Relaxed point defects in Te7O6F30 (R-3)

Each is one defect in a periodic cell, named by the atoms that it adds and removes. Nearby atoms may have rearranged, and its site needn't be the most stable one. Unless it was free, the lattice is the bulk crystal's, which may come from another functional.

As in place of one Te atom (AsF90O18Te20, atomic moments summing to 0.9 μB), loosely relaxed in r2SCAN+rVV10:
129
Lattice="0 4.9117 -9.0305 0 9.8234 9.0305 12.7609 7.3675 0" pbc="T T T"
O 1.346 5.581 -8.016
F 5.848 8.052 -7.887
F 9.969 10.642 -7.816
F 2.653 6.441 -5.883
F 10.107 13.84 -5.875
F 10.164 9.125 -5.754
F 4.215 9.154 -5.815
F 1.452 4.149 -5.717
F 7.075 8.778 -5.718
F 1.619 9.106 -5.713
F 11.369 11.393 -5.722
F 5.749 11.523 -5.695
F 8.321 11.583 -5.72
F 12.689 13.92 -5.721
F 4.347 5.698 -3.338
F 0.191 8.048 -3.319
F 8.742 8.044 -3.277
F 2.763 8.106 -3.337
F 5.65 8.286 -3.333
F 6.88 10.545 -3.311
F 1.433 10.892 -3.282
F 9.943 10.872 -3.319
F 8.6 13.069 -3.341
F 9.907 15.653 -3.346
F 0.012 3.079 -3.156
F 1.529 5.824 -3.201
F 6.943 5.776 -3.202
F 4.282 10.493 -3.195
F 11.193 13.145 -3.218
F 5.781 13.209 -3.21
Te 1.377 2.335 -2.175
Te 5.616 4.973 -2.217
Te 1.498 7.375 -2.217
Te 10.065 7.395 -2.175
Te 5.644 9.746 -2.212
Te 9.871 12.344 -2.224
Te 1.332 12.36 -2.188
Te 5.751 14.756 -2.217
Te 9.901 17.114 -2.225
F 4.304 4.133 -1.233
F 1.427 8.934 -1.237
F 7.03 9.031 -1.231
F 9.96 8.963 -1.211
F 0.027 11.505 -1.213
F 8.562 11.502 -1.238
F 11.171 11.606 -1.153
F 5.68 16.31 -1.231
F 11.284 16.398 -1.241
F 9.892 18.609 -1.156
O 0.086 1.484 -1.053
F 1.353 3.824 -1.096
O 5.573 6.501 -1.085
F 0.203 6.629 -1.147
F 8.77 6.638 -1.109
O 2.842 6.652 -1.081
O 4.341 8.943 -1.082
F 5.638 11.242 -1.143
F 2.631 11.651 -1.099
O 1.251 13.919 -1.058
O 9.83 13.873 -1.093
F 4.461 13.998 -1.148
O 7.098 14.026 -1.089
O 8.597 16.314 -1.093
Te 4.253 7.365 0.003
Te 8.509 14.738 -0.005
O 11.51 8.183 1.05
O 12.669 20.619 1.043
O 4.165 5.791 1.091
O 5.664 8.077 1.086
F 8.302 8.104 1.148
O 2.933 8.231 1.09
F 1.592 10.498 1.148
F 10.139 10.457 1.095
F 7.125 10.862 1.141
O 8.422 13.16 1.079
F 3.989 15.466 1.105
O 9.921 15.451 1.079
F 12.56 15.474 1.143
O 7.189 15.602 1.082
F 11.401 18.278 1.094
F 2.869 3.497 1.152
F 1.478 5.706 1.239
F 7.083 5.794 1.229
F 4.202 10.601 1.235
F 12.744 10.594 1.21
F 2.801 13.139 1.208
F 5.732 13.073 1.23
F 11.336 13.168 1.233
F 8.457 17.971 1.229
Te 2.862 4.99 2.223
Te 7.01 7.348 2.215
Te 11.436 9.742 2.183
Te 2.891 9.761 2.22
Te 7.119 12.358 2.21
Te 2.692 14.708 2.169
Te 11.265 14.727 2.213
Te 7.145 17.132 2.214
Te 11.38 19.769 2.169
F 12.747 19.027 3.148
F 6.981 8.894 3.207
F 1.569 8.96 3.214
F 8.481 11.61 3.192
F 5.818 16.327 3.198
F 11.234 16.278 3.198
F 2.856 6.45 3.343
F 4.161 9.035 3.338
F 2.819 11.233 3.315
F 11.34 11.207 3.28
F 5.884 11.558 3.309
F 7.113 13.817 3.332
F 10.001 13.996 3.334
F 4.013 14.063 3.275
F 12.573 14.053 3.314
F 8.414 16.408 3.335
F 0.076 8.173 5.713
F 4.44 10.52 5.719
F 7.012 10.581 5.693
F 1.392 10.714 5.713
F 11.143 12.998 5.711
F 5.686 13.326 5.715
F 11.303 17.954 5.709
F 8.547 12.948 5.812
F 2.595 12.983 5.754
F 2.658 8.265 5.868
F 10.099 15.665 5.873
F 2.786 11.461 7.813
F 6.913 14.052 7.882
O 11.412 16.519 8.006
As -0.001 9.823 9.024

Nb in place of one Te atom (F90NbO18Te20, charge -1), loosely relaxed in r2SCAN+rVV10:
129
Lattice="0 4.9117 -9.0305 0 9.8234 9.0305 12.7609 7.3675 0" pbc="T T T"
O 1.494 5.587 -7.899
F 5.848 8.051 -7.881
F 9.956 10.56 -7.759
F 4.219 9.156 -5.835
F 1.551 4.158 -5.661
F 2.815 6.444 -5.75
F 7.081 8.789 -5.726
F 1.624 9.101 -5.718
F 10.099 9.067 -5.701
F 11.336 11.314 -5.653
F 5.747 11.523 -5.702
F 8.313 11.585 -5.71
F 10.027 13.945 -5.742
F 12.637 13.994 -5.641
F 0.083 3.205 -3.282
F 4.341 5.695 -3.325
F 0.186 8.084 -3.301
F 2.765 8.135 -3.329
F 8.646 8.059 -3.335
F 5.666 8.275 -3.335
F 6.898 10.538 -3.313
F 1.458 10.827 -3.349
F 9.929 10.863 -3.307
F 8.596 13.061 -3.321
F 9.906 15.653 -3.317
F 6.926 5.76 -3.225
F 1.527 5.859 -3.224
F 4.312 10.478 -3.232
F 11.189 13.142 -3.193
F 5.791 13.208 -3.204
Te 1.399 2.426 -2.252
Te 1.404 12.314 -2.259
Te 5.614 4.966 -2.216
Te 1.497 7.392 -2.219
Te 9.962 7.363 -2.246
Te 5.654 9.741 -2.221
Te 9.87 12.329 -2.209
Te 5.746 14.756 -2.214
Te 9.907 17.122 -2.209
F 9.86 8.933 -1.27
F 0.094 11.442 -1.284
F 1.425 3.943 -1.195
F 4.315 4.13 -1.217
F 0.205 6.637 -1.15
F 8.633 6.621 -1.197
F 1.432 8.934 -1.217
F 7.029 9.035 -1.223
F 5.644 11.242 -1.158
F 2.711 11.534 -1.211
F 8.551 11.504 -1.222
F 5.683 16.312 -1.231
F 11.286 16.401 -1.223
O 0.16 1.624 -1.143
O 5.576 6.499 -1.088
O 2.845 6.659 -1.092
O 4.35 8.941 -1.092
F 11.163 11.591 -1.137
O 1.33 13.786 -1.149
O 9.824 13.865 -1.081
F 4.456 14.001 -1.15
O 7.094 14.031 -1.082
O 8.602 16.315 -1.08
F 9.894 18.617 -1.144
Te 4.254 7.365 -0.004
Te 8.509 14.737 0.002
F 2.866 3.485 1.14
O 4.16 5.786 1.077
O 5.668 8.07 1.081
F 8.306 8.1 1.147
O 2.939 8.237 1.078
O 11.436 8.315 1.142
F 1.601 10.513 1.132
O 8.413 13.161 1.09
O 9.918 15.442 1.089
F 12.559 15.465 1.147
O 7.189 15.603 1.087
O 12.605 20.478 1.135
F 1.477 5.701 1.22
F 7.079 5.789 1.229
F 4.213 10.598 1.218
F 10.055 10.568 1.204
F 7.119 10.86 1.156
F 5.735 13.067 1.222
F 11.332 13.167 1.214
F 4.135 15.481 1.197
F 8.45 17.971 1.215
F 11.335 18.161 1.188
F 12.671 10.66 1.283
F 2.912 13.168 1.27
Te 2.855 4.979 2.206
Te 7.016 7.346 2.212
Te 2.893 9.774 2.206
Te 7.11 12.36 2.219
Te 2.804 14.739 2.244
Te 11.267 14.71 2.216
Te 7.152 17.135 2.215
Te 11.366 19.678 2.245
Te 11.359 9.784 2.253
F 6.971 8.893 3.203
F 1.572 8.962 3.189
F 8.453 11.623 3.229
F 11.236 16.243 3.22
F 5.841 16.342 3.225
F 2.856 6.448 3.314
F 4.166 9.041 3.318
F 2.834 11.24 3.303
F 11.302 11.269 3.346
F 5.867 11.564 3.312
F 7.1 13.826 3.333
F 4.119 14.048 3.338
F 10 13.967 3.326
F 12.578 14.018 3.297
F 8.426 16.407 3.324
F 12.682 18.895 3.272
F 0.123 8.104 5.638
F 1.433 10.789 5.647
F 2.732 8.154 5.731
F 4.449 10.516 5.708
F 7.015 10.578 5.7
F 2.667 13.039 5.698
F 11.137 13.001 5.715
F 5.685 13.314 5.725
F 9.946 15.659 5.745
F 11.213 17.942 5.656
F 8.543 12.944 5.83
F 2.807 11.544 7.754
F 6.917 14.05 7.88
O 11.274 16.512 7.893
Nb 0.003 9.823 9.027

Nb in place of one Te atom (F90NbO18Te20, charge +1, atomic moments summing to 1.7 μB), loosely relaxed in r2SCAN+rVV10:
129
Lattice="0 4.9117 -9.0305 0 9.8234 9.0305 12.7609 7.3675 0" pbc="T T T"
O 1.495 5.514 -7.902
F 5.843 8.05 -7.88
F 9.995 10.562 -7.77
F 2.801 6.404 -5.766
F 4.214 9.146 -5.831
F 1.571 4.116 -5.705
F 7.09 8.783 -5.724
F 10.044 9.015 -5.652
F 1.624 9.088 -5.734
F 11.353 11.321 -5.68
F 5.761 11.504 -5.689
F 8.339 11.58 -5.72
F 9.963 14.016 -5.684
F 12.564 14.031 -5.613
F 1.487 10.726 -3.374
F 0.133 3.282 -3.327
F 4.387 5.695 -3.328
F 8.718 8.044 -3.339
F 0.201 8.091 -3.298
F 2.78 8.136 -3.338
F 5.664 8.285 -3.337
F 6.903 10.54 -3.306
F 9.958 10.844 -3.29
F 8.58 13.021 -3.319
F 9.868 15.615 -3.332
F 6.981 5.775 -3.189
F 1.543 5.872 -3.246
F 4.304 10.498 -3.183
F 11.177 13.131 -3.196
F 5.755 13.19 -3.196
Te 1.479 2.546 -2.321
Te 10.032 7.318 -2.293
Te 1.284 12.213 -2.335
Te 5.654 4.97 -2.204
Te 1.517 7.398 -2.221
Te 5.668 9.74 -2.209
Te 9.861 12.324 -2.198
Te 5.734 14.744 -2.219
Te 9.872 17.084 -2.223
F 10.029 8.862 -1.276
F 0.017 11.351 -1.318
O 0.986 13.793 -1.254
O 0.176 1.778 -1.168
F 1.485 4.019 -1.229
F 4.34 4.13 -1.223
F 0.226 6.634 -1.16
F 1.452 8.945 -1.22
F 7.056 9.009 -1.24
F 8.571 11.461 -1.207
F 2.583 11.684 -1.153
F 4.422 14.01 -1.154
F 5.666 16.302 -1.237
F 11.26 16.372 -1.242
F 9.894 18.588 -1.16
O 5.603 6.501 -1.077
F 8.806 6.575 -1.148
O 2.864 6.652 -1.102
O 4.362 8.94 -1.079
F 5.67 11.226 -1.127
F 11.172 11.589 -1.134
O 9.806 13.858 -1.08
O 7.07 14.01 -1.077
O 8.57 16.302 -1.082
Te 4.268 7.358 -0.003
Nb 12.719 7.723 0.041
Te 8.482 14.724 0.004
F 2.862 3.472 1.138
O 4.172 5.775 1.076
O 5.669 8.071 1.096
O 2.938 8.221 1.078
F 1.603 10.506 1.132
O 8.404 13.153 1.096
O 9.905 15.445 1.075
F 12.545 15.471 1.102
O 7.17 15.598 1.092
F 11.402 18.225 1.144
F 1.483 5.683 1.206
F 7.101 5.789 1.234
F 8.314 8.095 1.157
O 11.366 8.375 1.205
F 4.211 10.593 1.224
F 10.016 10.625 1.238
F 7.123 10.853 1.177
F 5.72 13.061 1.228
F 2.927 13.163 1.242
F 11.324 13.154 1.189
F 4.137 15.476 1.184
F 8.457 17.965 1.224
O 12.647 20.521 1.184
F 12.621 10.658 1.326
Te 2.864 4.976 2.201
Te 7.015 7.342 2.224
Te 2.898 9.752 2.203
Te 7.098 12.357 2.231
Te 11.266 14.707 2.177
Te 7.142 17.13 2.216
Te 2.883 14.69 2.268
Te 11.295 19.629 2.314
Te 11.281 9.898 2.351
F 6.982 8.884 3.22
F 1.557 8.965 3.186
F 8.448 11.635 3.248
F 12.591 14.019 3.246
F 5.831 16.339 3.23
F 11.253 16.252 3.182
F 2.846 6.442 3.316
F 4.155 9.03 3.336
F 2.817 11.231 3.292
F 5.853 11.566 3.323
F 7.083 13.833 3.332
F 10.017 13.981 3.317
F 8.424 16.407 3.325
F 12.673 18.918 3.285
F 11.271 11.384 3.417
F 4.178 14.001 3.362
F -0.001 7.959 5.564
F 2.761 13.099 5.629
F 4.427 10.51 5.711
F 7.003 10.554 5.693
F 1.427 10.86 5.659
F 11.107 12.96 5.698
F 5.728 13.322 5.731
F 10.024 15.615 5.727
F 11.337 17.866 5.658
F 2.575 8.204 5.758
F 8.52 12.927 5.822
F 2.789 11.579 7.741
F 6.947 14.055 7.904
O 11.409 16.44 7.918

Nb in place of one Te atom (F90NbO18Te20, atomic moments summing to 0.8 μB), loosely relaxed in r2SCAN+rVV10:
129
Lattice="0 4.9117 -9.0305 0 9.8234 9.0305 12.7609 7.3675 0" pbc="T T T"
Nb 0.005 5.081 -8.868
O 1.566 5.586 -7.888
F 5.849 8.056 -7.871
F 9.969 10.586 -7.79
F 5.855 6.53 -5.788
F 4.22 9.155 -5.822
F 1.582 4.153 -5.676
F 2.841 6.424 -5.732
F 7.104 8.795 -5.727
F 1.628 9.09 -5.727
F 10.111 9.064 -5.725
F 11.313 11.334 -5.663
F 5.755 11.515 -5.693
F 8.328 11.588 -5.717
F 9.969 14.01 -5.706
F 12.572 14.028 -5.623
F 8.714 8.064 -3.359
F 1.494 10.743 -3.354
F 0.091 3.226 -3.268
F 4.372 5.692 -3.321
F 0.2 8.084 -3.295
F 2.777 8.129 -3.33
F 5.661 8.285 -3.339
F 6.9 10.54 -3.307
F 9.936 10.845 -3.292
F 8.577 13.028 -3.317
F 9.866 15.62 -3.329
F 6.964 5.768 -3.19
F 1.536 5.859 -3.23
F 4.307 10.499 -3.191
F 11.174 13.13 -3.194
F 5.754 13.191 -3.193
Te 1.419 2.457 -2.252
Te 10.04 7.345 -2.322
Te 1.294 12.242 -2.323
Te 5.639 4.966 -2.199
Te 1.513 7.388 -2.215
Te 5.663 9.74 -2.21
Te 9.858 12.32 -2.201
Te 5.729 14.744 -2.211
Te 9.875 17.09 -2.222
F 10.008 8.883 -1.298
F 0.029 11.362 -1.317
O 1.019 13.813 -1.298
F 1.448 3.96 -1.186
F 4.331 4.127 -1.212
F 0.218 6.628 -1.155
F 8.806 6.596 -1.178
F 1.449 8.934 -1.215
F 7.051 9.011 -1.24
F 8.56 11.472 -1.206
F 2.606 11.678 -1.16
F 5.666 16.302 -1.231
F 11.26 16.372 -1.242
F 9.89 18.596 -1.168
O 0.18 1.661 -1.106
O 5.592 6.501 -1.077
O 2.86 6.65 -1.093
O 4.358 8.94 -1.083
F 5.667 11.229 -1.131
F 11.162 11.587 -1.133
O 9.803 13.857 -1.083
F 4.421 14.005 -1.148
O 7.068 14.015 -1.073
O 8.571 16.303 -1.085
Te 4.262 7.362 0.002
Te 8.486 14.727 0.002
F 2.877 3.473 1.149
O 4.173 5.782 1.082
O 5.668 8.075 1.092
O 2.937 8.229 1.08
F 1.605 10.515 1.125
O 8.402 13.156 1.097
O 9.906 15.444 1.072
F 12.552 15.468 1.101
O 7.179 15.602 1.095
O 12.592 20.563 1.131
F 1.488 5.683 1.21
F 7.091 5.796 1.228
F 8.307 8.104 1.15
O 11.376 8.373 1.192
F 4.21 10.597 1.221
F 10.017 10.617 1.223
F 7.117 10.854 1.179
F 5.722 13.061 1.227
F 11.32 13.162 1.182
F 4.181 15.47 1.221
F 8.458 17.969 1.208
F 11.379 18.209 1.151
F 12.628 10.668 1.316
F 2.928 13.183 1.256
Te 2.866 4.977 2.206
Te 7.015 7.347 2.219
Te 2.892 9.765 2.202
Te 7.098 12.361 2.231
Te 11.269 14.711 2.176
Te 7.159 17.14 2.216
Te 11.364 19.701 2.231
Te 11.294 9.874 2.317
Te 2.884 14.715 2.283
F 6.976 8.891 3.214
F 1.555 8.97 3.181
F 8.442 11.635 3.25
F 12.592 14.008 3.237
F 11.261 16.248 3.183
F 12.703 18.953 3.248
F 2.849 6.445 3.317
F 4.152 9.036 3.329
F 2.824 11.238 3.296
F 5.853 11.57 3.324
F 7.085 13.835 3.334
F 10.017 13.979 3.311
F 8.44 16.412 3.32
F 11.271 11.357 3.392
F 4.173 14.004 3.376
F 0.01 7.951 5.548
F 11.334 17.885 5.617
F 2.602 8.187 5.739
F 4.428 10.507 5.712
F 6.999 10.553 5.699
F 1.413 10.813 5.662
F 2.69 13.047 5.695
F 11.108 12.96 5.694
F 5.713 13.317 5.738
F 10.001 15.637 5.697
F 8.521 12.929 5.82
F 2.798 11.537 7.76
F 6.939 14.053 7.903
O 11.397 16.432 7.855

Mn in place of one Te atom (F90MnO18Te20, charge +1, atomic moments summing to 2 μB), loosely relaxed in r2SCAN+rVV10:
129
Lattice="0 4.9117 -9.0305 0 9.8234 9.0305 12.7609 7.3675 0" pbc="T T T"
O 1.328 5.592 -8.034
F 5.842 8.059 -7.892
F 9.969 10.617 -7.844
F 2.651 6.451 -5.874
F 4.198 9.144 -5.823
F 10.076 13.899 -5.764
F 1.434 4.173 -5.747
F 7.06 8.785 -5.716
F 1.602 9.089 -5.735
F 10.143 9.103 -5.747
F 11.312 11.408 -5.742
F 5.747 11.511 -5.69
F 8.327 11.582 -5.721
F 12.666 13.881 -5.748
F 4.364 5.696 -3.34
F 0.19 8.017 -3.329
F 2.757 8.097 -3.344
F 8.763 8.089 -3.277
F 5.66 8.276 -3.335
F 6.888 10.542 -3.313
F 1.404 10.839 -3.313
F 9.959 10.852 -3.291
F 8.602 13.045 -3.33
F 9.92 15.655 -3.345
F 0.059 3.108 -3.222
F 1.536 5.803 -3.186
F 6.964 5.785 -3.185
F 4.288 10.48 -3.202
F 11.197 13.123 -3.201
F 5.781 13.212 -3.21
Te 1.448 2.4 -2.26
Te 5.63 4.971 -2.215
Te 1.501 7.368 -2.214
Te 10.052 7.39 -2.184
Te 5.652 9.738 -2.218
Te 1.367 12.297 -2.21
Te 9.87 12.333 -2.203
Te 5.751 14.757 -2.217
Te 9.907 17.116 -2.221
F 4.304 4.124 -1.247
F 1.416 8.935 -1.248
F 7.041 9.019 -1.239
F 0.069 11.493 -1.182
F 8.569 11.479 -1.217
F 5.667 16.308 -1.228
F 11.292 16.401 -1.239
F 9.907 18.613 -1.152
O 0.093 1.486 -1.096
F 1.335 3.818 -1.108
O 5.577 6.494 -1.076
F 0.205 6.62 -1.145
O 2.842 6.649 -1.079
F 8.79 6.609 -1.11
O 4.347 8.937 -1.085
F 9.994 8.915 -1.142
F 5.647 11.231 -1.144
F 2.68 11.584 -1.146
F 11.174 11.586 -1.136
O 1.311 13.862 -1.089
O 9.829 13.863 -1.08
F 4.455 13.999 -1.15
O 7.099 14.028 -1.089
O 8.604 16.312 -1.093
Mn 0.103 14.636 -0.084
Te 4.255 7.365 0.002
Te 8.505 14.742 0.002
F 2.849 3.496 1.136
O 4.157 5.79 1.091
O 5.663 8.075 1.092
O 2.933 8.239 1.085
O 11.432 8.175 1.08
F 10.089 10.429 1.128
F 1.592 10.518 1.145
F 7.117 10.872 1.148
O 8.416 13.165 1.085
F 3.963 15.502 1.08
O 9.923 15.453 1.08
F 12.561 15.471 1.138
O 7.187 15.61 1.082
F 11.435 18.285 1.092
O 12.649 20.675 1.095
F 1.462 5.696 1.231
F 7.088 5.792 1.231
F 8.305 8.099 1.159
F 12.672 10.538 1.187
F 4.199 10.618 1.232
F 5.721 13.085 1.243
F 2.795 13.172 1.19
F 8.454 17.981 1.234
F 11.338 13.162 1.257
Te 2.852 4.988 2.215
Te 7.005 7.341 2.223
Te 2.891 9.77 2.213
Te 7.11 12.367 2.219
Te 2.718 14.722 2.181
Te 11.267 14.737 2.217
Te 7.135 17.141 2.213
Te 11.352 19.754 2.185
Te 11.38 9.783 2.257
F 6.978 8.888 3.214
F 1.564 8.977 3.209
F 8.484 11.619 3.191
F 5.806 16.327 3.187
F 11.237 16.298 3.19
F 12.727 19.055 3.18
F 2.832 6.443 3.342
F 4.157 9.05 3.337
F 2.808 11.246 3.309
F 11.365 11.264 3.319
F 5.883 11.562 3.321
F 7.112 13.825 3.34
F 10.007 14.009 3.344
F 4.025 14.066 3.279
F 12.576 14.074 3.322
F 8.404 16.422 3.339
F 4.427 10.519 5.729
F 7.006 10.588 5.693
F 1.391 10.722 5.716
F 2.673 13.027 5.689
F 11.15 13.005 5.718
F 5.705 13.329 5.713
F 0.067 8.152 5.761
F 2.661 8.215 5.818
F 8.555 12.952 5.818
F 10.113 15.689 5.832
F 11.355 17.983 5.787
F 2.776 11.491 7.802
F 6.919 14.047 7.891
O 11.442 16.506 7.993

Mn in place of one Te atom (F90MnO18Te20, charge -1, atomic moments summing to 2 μB), loosely relaxed in r2SCAN+rVV10:
129
Lattice="0 4.9117 -9.0305 0 9.8234 9.0305 12.7609 7.3675 0" pbc="T T T"
O 1.347 5.611 -7.984
F 5.854 8.054 -7.882
F 9.979 10.639 -7.829
F 2.686 6.436 -5.854
F 10.093 13.844 -5.862
F 4.215 9.157 -5.817
F 10.183 9.15 -5.773
F 1.454 4.142 -5.72
F 7.082 8.782 -5.719
F 1.616 9.105 -5.709
F 11.376 11.406 -5.719
F 5.752 11.523 -5.7
F 8.321 11.582 -5.721
F 12.697 13.923 -5.719
F 4.342 5.694 -3.336
F 8.762 8.042 -3.259
F 0.189 8.054 -3.318
F 2.764 8.112 -3.334
F 5.654 8.281 -3.333
F 6.882 10.542 -3.311
F 1.423 10.931 -3.253
F 9.939 10.869 -3.322
F 8.601 13.068 -3.336
F 9.907 15.654 -3.342
F 0.019 3.089 -3.174
F 1.53 5.828 -3.204
F 6.934 5.771 -3.205
F 4.29 10.487 -3.203
F 11.193 13.148 -3.215
F 5.786 13.209 -3.207
Te 1.35 2.313 -2.157
Te 5.61 4.969 -2.216
Te 1.495 7.377 -2.221
Te 10.089 7.382 -2.156
Te 5.645 9.743 -2.212
Te 9.876 12.336 -2.225
Te 5.745 14.755 -2.213
Te 9.908 17.118 -2.225
Te 1.333 12.41 -2.149
F 4.304 4.129 -1.227
F 1.426 8.93 -1.233
F 7.028 9.031 -1.228
F 9.947 8.961 -1.204
F 0.034 11.498 -1.198
F 8.559 11.506 -1.239
F 11.172 11.607 -1.151
F 5.681 16.312 -1.23
F 11.286 16.395 -1.24
F 9.892 18.608 -1.155
F 1.363 3.836 -1.11
O 5.568 6.497 -1.084
F 0.201 6.629 -1.149
F 8.759 6.627 -1.118
O 2.841 6.653 -1.084
O 4.343 8.94 -1.083
F 5.641 11.241 -1.145
F 2.649 11.632 -1.11
O 9.828 13.87 -1.093
F 4.464 13.995 -1.142
O 7.098 14.031 -1.087
O 8.603 16.314 -1.093
O 0.069 1.511 -1.05
O 1.286 13.92 -1.049
Te 4.248 7.363 0.004
Te 8.514 14.738 -0.008
O 11.482 8.18 1.044
O 12.698 20.589 1.044
O 4.159 5.788 1.091
O 5.664 8.071 1.085
F 8.297 8.107 1.139
O 2.934 8.233 1.09
F 1.591 10.496 1.145
F 10.119 10.468 1.104
F 7.121 10.861 1.143
O 8.42 13.162 1.08
O 9.922 15.448 1.081
F 4.009 15.477 1.115
F 12.562 15.472 1.144
O 7.195 15.605 1.082
F 11.399 18.267 1.106
F 2.87 3.494 1.151
F 1.475 5.708 1.237
F 7.081 5.79 1.227
F 4.205 10.596 1.236
F 12.734 10.6 1.198
F 2.823 13.142 1.201
F 5.735 13.07 1.227
F 11.336 13.171 1.229
F 8.46 17.973 1.225
Te 11.433 9.689 2.145
Te 2.853 4.984 2.222
Te 7.017 7.346 2.21
Te 2.886 9.767 2.221
Te 7.119 12.358 2.21
Te 2.678 14.722 2.152
Te 11.268 14.724 2.217
Te 7.155 17.134 2.215
Te 11.416 19.79 2.153
F 6.976 8.892 3.205
F 1.569 8.956 3.21
F 8.475 11.614 3.199
F 5.831 16.331 3.204
F 11.234 16.273 3.2
F 12.746 19.012 3.168
F 2.855 6.447 3.339
F 4.16 9.035 3.333
F 2.824 11.234 3.318
F 11.34 11.167 3.25
F 5.882 11.559 3.309
F 7.111 13.819 3.332
F 10 13.989 3.331
F 12.574 14.047 3.314
F 4.004 14.064 3.258
F 8.422 16.409 3.334
F 0.066 8.175 5.717
F 4.442 10.52 5.718
F 7.01 10.578 5.698
F 1.394 10.697 5.716
F 11.145 12.996 5.706
F 5.683 13.321 5.717
F 11.312 17.96 5.714
F 8.547 12.945 5.814
F 2.583 12.955 5.77
F 10.076 15.668 5.849
F 2.67 8.255 5.855
F 2.787 11.466 7.826
F 6.91 14.047 7.88
O 11.42 16.49 7.978
Mn 0.003 9.822 9.027

Mn in place of one Te atom (F90MnO18Te20, charge -2, atomic moments summing to 2.9 μB), loosely relaxed in r2SCAN+rVV10:
129
Lattice="0 4.9117 -9.0305 0 9.8234 9.0305 12.7609 7.3675 0" pbc="T T T"
O 1.365 5.637 -7.968
F 5.854 8.055 -7.879
F 9.963 10.627 -7.809
F 2.711 6.446 -5.832
F 10.186 9.144 -5.783
F 4.223 9.16 -5.819
F 10.069 13.872 -5.835
F 1.474 4.146 -5.68
F 7.084 8.785 -5.72
F 1.623 9.109 -5.702
F 11.358 11.383 -5.686
F 5.755 11.527 -5.706
F 8.318 11.584 -5.715
F 12.679 13.941 -5.68
F 4.338 5.697 -3.333
F 8.755 8.03 -3.261
F 0.192 8.066 -3.312
F 2.771 8.117 -3.33
F 5.658 8.279 -3.334
F 6.885 10.541 -3.314
F 1.436 10.94 -3.258
F 9.93 10.87 -3.322
F 8.599 13.069 -3.328
F 9.898 15.656 -3.337
F 0.025 3.121 -3.187
F 1.533 5.837 -3.206
F 6.926 5.765 -3.215
F 4.298 10.482 -3.213
F 5.789 13.209 -3.204
F 11.19 13.155 -3.205
Te 1.327 2.309 -2.15
Te 5.606 4.969 -2.218
Te 1.498 7.38 -2.222
Te 10.099 7.37 -2.157
Te 5.648 9.742 -2.215
Te 9.877 12.331 -2.222
Te 1.337 12.431 -2.152
Te 5.738 14.756 -2.209
Te 9.907 17.123 -2.225
F 4.307 4.132 -1.221
F 1.434 8.927 -1.227
F 7.028 9.035 -1.226
F 9.926 8.968 -1.231
F 5.644 11.242 -1.151
F 0.037 11.482 -1.231
F 8.552 11.512 -1.235
F 5.683 16.315 -1.23
F 11.282 16.392 -1.242
F 9.884 18.609 -1.154
O 0.052 1.545 -1.064
F 1.379 3.858 -1.124
O 5.569 6.498 -1.086
F 0.204 6.635 -1.148
F 8.726 6.634 -1.144
O 2.845 6.655 -1.085
O 4.347 8.939 -1.086
F 2.66 11.611 -1.138
F 11.169 11.611 -1.142
O 1.313 13.915 -1.067
O 9.824 13.869 -1.091
F 4.464 13.992 -1.139
O 7.094 14.034 -1.084
O 8.601 16.315 -1.092
Te 4.25 7.363 0.005
Mn 12.758 7.368 -0.002
Te 8.513 14.74 -0.007
O 4.162 5.789 1.09
O 5.67 8.069 1.08
F 8.3 8.111 1.136
O 2.939 8.234 1.088
O 11.443 8.189 1.061
F 1.594 10.493 1.137
F 10.103 10.499 1.134
F 7.118 10.861 1.147
O 8.416 13.163 1.082
O 9.918 15.448 1.082
F 4.032 15.472 1.14
F 12.559 15.47 1.144
O 7.194 15.605 1.084
F 11.377 18.243 1.123
O 12.704 20.557 1.057
F 2.878 3.495 1.15
F 1.481 5.713 1.239
F 7.081 5.788 1.227
F 4.211 10.591 1.231
F 12.727 10.619 1.224
F 2.836 13.137 1.226
F 5.735 13.068 1.223
F 11.331 13.177 1.222
F 8.456 17.971 1.219
Te 11.425 9.673 2.146
Te 11.432 19.793 2.148
Te 2.856 4.98 2.221
Te 7.025 7.347 2.206
Te 2.886 9.772 2.217
Te 7.115 12.361 2.211
Te 2.658 14.735 2.152
Te 11.266 14.723 2.218
Te 7.157 17.135 2.216
F 1.572 8.95 3.2
F 6.974 8.894 3.2
F 8.464 11.62 3.21
F 5.838 16.337 3.213
F 11.231 16.265 3.204
F 12.737 18.98 3.181
F 2.866 6.447 3.333
F 4.163 9.035 3.324
F 2.832 11.234 3.317
F 11.333 11.164 3.254
F 5.877 11.562 3.31
F 7.105 13.824 3.331
F 9.994 13.985 3.326
F 12.573 14.036 3.308
F 4.001 14.079 3.259
F 8.425 16.407 3.331
F 0.08 8.156 5.672
F 4.445 10.519 5.712
F 7.008 10.576 5.703
F 1.405 10.721 5.681
F 11.138 12.994 5.699
F 5.678 13.318 5.718
F 11.282 17.957 5.673
F 2.69 8.238 5.829
F 8.539 12.942 5.816
F 2.575 12.961 5.784
F 10.042 15.661 5.825
F 2.795 11.475 7.807
F 6.908 14.046 7.876
O 11.392 16.465 7.961
